Relaxed surfaces of AuCuZnSiSe2S2 (P21)

Miller indices refer to the conventional cell with roughly a = 12.3 Å, b = 5.5 Å, c = 5.3 Å, beta = 114.4°. A slab's termination, or an adsorbate's site, needn't be the most stable one. Unless it was free, the lattice is the bulk crystal's, which may come from another functional.

A (100) slab with H added as an adsorbate (2 Au, 2 Cu, 1 H, 4 S, 4 Se, 2 Si and 2 Zn atoms, net moment 1 μB), relaxed in RPBE with the first 9 atoms held:
17
Lattice="5.3912 0 0 0 5.5046 0 0 0 23.3221" pbc="T T F"
Au 1.238 2.763 5.763
Se 5.103 0.947 6.112
S 2.667 4.472 6.315
Zn 3.936 2.767 7.557
Si 1.215 5.437 7.644
Se 2.456 1.324 9.05
S 5.377 4.18 8.964
Cu 4.092 0.012 10.34
Cu 1.055 2.764 10.482
Se 2.669 4.077 11.773
S 5.165 1.454 11.859
Zn 1.196 0.025 13.241
Si 3.917 2.698 13.184
S 2.6 1.553 14.459
Se 5.29 3.891 14.658
Au 4 0.343 16.029
H 4.765 5.249 17.29

A (100) slab with H added as an adsorbate (2 Au, 2 Cu, 1 H, 4 S, 4 Se, 2 Si and 2 Zn atoms, net moment 0.9 μB), relaxed in RPBE with the first 9 atoms held:
17
Lattice="5.3912 0 0 0 5.5046 0 0 0 23.3221" pbc="T T F"
Au 1.238 2.763 5.763
Se 5.103 0.947 6.112
S 2.667 4.472 6.315
Zn 3.936 2.767 7.557
Si 1.215 5.437 7.644
Se 2.456 1.324 9.05
S 5.377 4.18 8.964
Cu 4.092 0.012 10.34
Cu 1.055 2.764 10.482
S 5.285 1.317 11.765
Se 2.659 4.098 11.879
Si 4.156 2.657 12.97
H 5.135 3.583 13.601
Zn 2.059 5.183 14.09
S 3.043 1.777 14.601
Au 4.759 0.425 15.483
Se 1.113 4.433 16.172

A (100) slab with H added as an adsorbate (2 Au, 2 Cu, 1 H, 4 S, 4 Se, 2 Si and 2 Zn atoms, net moment 1 μB), relaxed in RPBE with the first 9 atoms held:
17
Lattice="5.3912 0 0 0 5.5046 0 0 0 23.3221" pbc="T T F"
Au 1.238 2.763 5.763
Se 5.103 0.947 6.112
S 2.667 4.472 6.315
Zn 3.936 2.767 7.557
Si 1.215 5.437 7.644
Se 2.456 1.324 9.05
S 5.377 4.18 8.964
Cu 4.092 0.012 10.34
Cu 1.055 2.764 10.482
Se 2.619 4.128 11.802
S 5.247 1.37 11.852
Si 4.082 2.79 13.061
Zn 1.39 0.082 13.513
S 2.801 1.764 14.491
Au 4.473 0.35 15.277
Se 0.903 4.364 15.825
H 1.668 5.347 16.645

A (100) slab (2 Au, 2 Cu, 4 S, 4 Se, 2 Si and 2 Zn atoms), relaxed in RPBE with the first 9 atoms held:
16
Lattice="5.3912 0 0 0 5.5046 0 0 0 23.3221" pbc="T T F"
Au 1.238 2.763 5.763
Se 5.103 0.947 6.112
S 2.667 4.472 6.315
Zn 3.936 2.767 7.557
Si 1.215 5.437 7.644
Se 2.456 1.324 9.05
S 5.377 4.18 8.964
Cu 4.092 0.012 10.34
Cu 1.055 2.764 10.482
Se 2.69 4.082 11.771
S 5.155 1.432 11.853
Si 3.928 2.69 13.177
Zn 1.198 0.02 13.253
S 2.475 1.72 14.503
Se 0.042 3.703 14.705
Au 3.903 0.011 15.057
